Relaxed structures from a DFT study of gaseous CrF; name: chromium monofluoride

They can include metastable forms and fragments. An ion may have rearranged or come apart. Learned potentials proposed many of the starting structures.

The neutral form of CrF (1 Cr and 1 F atoms, sextet), relaxed in ωB97X-D3(BJ):
2
pbc="F F F"
Cr 0.897 -0.039 0.067
F -0.897 0.039 -0.067

The cation of CrF (1 Cr and 1 F atoms, charge +1, quintet), relaxed in ωB97X-D3(BJ):
2
pbc="F F F"
Cr 0.855 -0.052 0.024
F -0.855 0.052 -0.024

The anion of CrF (1 Cr and 1 F atoms, charge -1, quintet), relaxed in ωB97X-D3(BJ):
2
pbc="F F F"
Cr 0.925 -0.041 0.033
F -0.925 0.041 -0.033
